Relaxed crystal structures

BaRh4O8 (C2/m), relaxed in r2SCAN:
{"group": "C2/m", "cell": {"a": 13.478, "b": 3.153, "c": 9.428, "beta": 131.1}, "sites": [["Ba", "2a", 0, 0, 0], ["Rh", "4i", 0.1419, 0, 0.4703], ["Rh", "4i", 0.3347, 0, 0.1813], ["O", "4i", 0.0477, 0, 0.7459], ["O", "4i", 0.2972, 0, 0.9333], ["O", "4i", 0.3453, 0, 0.6593], ["O", "4i", 0.3615, 0, 0.4071]]}

KCo4O8 (P21/m), relaxed in HSE06:
{"group": "P2_1/m", "cell": {"a": 9.256, "b": 2.838, "c": 9.561, "beta": 90.74}, "sites": [["K", "2e", 0.2458, 0.25, 0.2537], ["Co", "2e", 0.0969, 0.25, 0.9139], ["Co", "2e", 0.4031, 0.25, 0.5857], ["Co", "2e", 0.5817, 0.25, 0.1029], ["Co", "2e", 0.9179, 0.25, 0.4004], ["O", "2e", 0.2096, 0.25, 0.5982], ["O", "2e", 0.2906, 0.25, 0.9057], ["O", "2e", 0.5518, 0.25, 0.9087], ["O", "2e", 0.5796, 0.25, 0.2881], ["O", "2e", 0.5996, 0.25, 0.5445], ["O", "2e", 0.9017, 0.25, 0.9564], ["O", "2e", 0.9267, 0.25, 0.2051], ["O", "2e", 0.9477, 0.25, 0.5932]]}

RbCo4O8 (I4/m), relaxed in r2SCAN:
{"group": "I4/m", "cell": {"a": 9.476, "c": 2.864}, "sites": [["Rb", "2a", 0, 0, 0], ["Co", "8h", 0.1512, 0.336, 0], ["O", "8h", 0.0413, 0.6625, 0], ["O", "8h", 0.2957, 0.6547, 0]]}

KTi4O8 (I4/m), relaxed in r2SCAN:
{"group": "I4/m", "cell": {"a": 10.117, "c": 2.979}, "sites": [["K", "2a", 0, 0, 0], ["Ti", "8h", 0.1516, 0.3341, 0], ["O", "8h", 0.0392, 0.667, 0], ["O", "8h", 0.2989, 0.6554, 0]]}

NaCo4O8 (I4/m), relaxed in r2SCAN:
{"group": "I4/m", "cell": {"a": 9.362, "c": 2.833}, "sites": [["Na", "2a", 0, 0, 0], ["Co", "8h", 0.3503, 0.1663, 0], ["O", "8h", 0.5432, 0.162, 0], ["O", "8h", 0.801, 0.1522, 0]]}

KCo4O8 (P63/mmc), relaxed in r2SCAN:
{"group": "P6_3/mmc", "cell": {"a": 5.583, "c": 12.837}, "sites": [["K", "2c", "1/3", "2/3", 0.25], ["Co", "2a", 0, 0, 0], ["Co", "6g", 0.5, 0, 0], ["O", "4f", "2/3", "1/3", 0.0727], ["O", "12k", 0.1666, 0.3332, 0.0737]]}

KCo4O8 (P-1), relaxed in r2SCAN:
{"group": "P-1", "cell": {"a": 6.688, "b": 11.712, "c": 5.626, "alpha": 83.09, "beta": 77.87, "gamma": 83.46}, "sites": [["K", "1b", 0, 0, 0.5], ["K", "2i", 1.0147, 0.2201, 0.9415], ["Co", "2i", 0.5043, 0.3142, 0.2959], ["Co", "2i", 0.5058, 0.3142, 0.7944], ["Co", "2i", 0.509, 0.1038, 0.0964], ["Co", "2i", 0.5057, 0.1045, 0.5979], ["Co", "2i", 0.8159, 0.4855, 0.4248], ["Co", "2i", 0.8155, 0.4871, 0.9242], ["O", "2i", 0.3201, 0.4409, 0.3101], ["O", "2i", 0.3198, 0.4404, 0.8096], ["O", "2i", 0.6479, 0.3694, -0.0041], ["O", "2i", 0.6463, 0.3696, 0.4958], ["O", "2i", 0.3661, 0.2478, 0.0963], ["O", "2i", 0.3646, 0.2486, 0.5969], ["O", "2i", 0.6561, 0.1653, 0.2952], ["O", "2i", 0.6554, 0.1648, 0.7945], ["O", "2i", 0.3621, 0.0459, 0.3966], ["O", "2i", 0.3537, 0.0453, 0.9015], ["O", "2i", 0.0273, 0.5839, 0.3466], ["O", "2i", 0.0277, 0.5844, 0.8475]]}
